Relaxed surfaces of NiPd3Cu2In2 (Fmmm)

Miller indices refer to the conventional cell with roughly a = 8.0 Å, b = 8.1 Å, c = 7.3 Å. A slab's termination, or an adsorbate's site, needn't be the most stable one. Unless it was free, the lattice is the bulk crystal's, which may come from another functional.

A (111) slab (4 Cu, 4 In, 2 Ni and 6 Pd atoms), relaxed in RPBE with the first 8 atoms held:
16
Lattice="5.5349 0 0 -2.5799 4.9514 0 0 0 21.2158" pbc="T T F"
In 0.25 4.925 5.729
Pd 1.526 2.42 5.969
Cu -1.223 2.454 5.971
Ni 0.078 0.063 6.119
Cu 1.29 0.936 8.212
Pd 4.057 0.936 8.212
Pd 0 3.412 8.212
In 2.767 3.412 8.212
In -0.217 1.864 10.476
Ni 2.559 1.864 10.488
Pd -1.467 4.372 10.501
Cu 1.264 4.373 10.478
Pd 5.094 0.314 12.736
Pd 1.089 2.814 12.655
Cu 3.777 2.789 12.658
In 2.347 0.329 12.946

A (111) slab (4 Cu, 4 In, 2 Ni and 6 Pd atoms), relaxed in RPBE with the first 8 atoms held:
16
Lattice="5.5349 0 0 -2.5799 4.9514 0 0 0 21.2158" pbc="T T F"
In 2.363 0.315 5.77
Pd 5.112 0.308 5.963
Pd 1.11 2.803 6.025
Cu 3.796 2.78 6.039
In -0.188 1.872 8.212
Ni 2.58 1.872 8.212
Pd -1.478 4.348 8.212
Cu 1.29 4.348 8.212
Cu 1.334 0.928 10.449
Pd 4.074 0.916 10.489
Pd 0.003 3.431 10.524
In 2.773 3.372 10.464
Ni 0.127 0.025 12.553
Cu -1.195 2.426 12.734
Pd 1.556 2.384 12.719
In 0.297 4.903 12.989

A (111) slab with CO added as an adsorbate (1 C, 4 Cu, 4 In, 2 Ni, 1 O and 6 Pd atoms), relaxed in RPBE with the first 8 atoms held:
18
Lattice="5.5349 0 0 -2.5799 4.9514 0 0 0 21.2158" pbc="T T F"
In 2.363 0.315 5.77
Pd 5.112 0.308 5.963
Pd 1.11 2.803 6.025
Cu 3.796 2.78 6.039
In -0.188 1.872 8.212
Ni 2.58 1.872 8.212
Pd -1.478 4.348 8.212
Cu 1.29 4.348 8.212
Cu 1.286 0.939 10.481
Pd 4.068 0.932 10.488
Pd -0.015 3.443 10.509
In 2.756 3.402 10.471
Cu -1.228 2.462 12.708
Pd 1.49 2.476 12.729
Ni 0.01 0.08 12.77
In 2.78 0.045 12.871
C 2.966 4.617 14.489
O 2.974 4.413 15.634
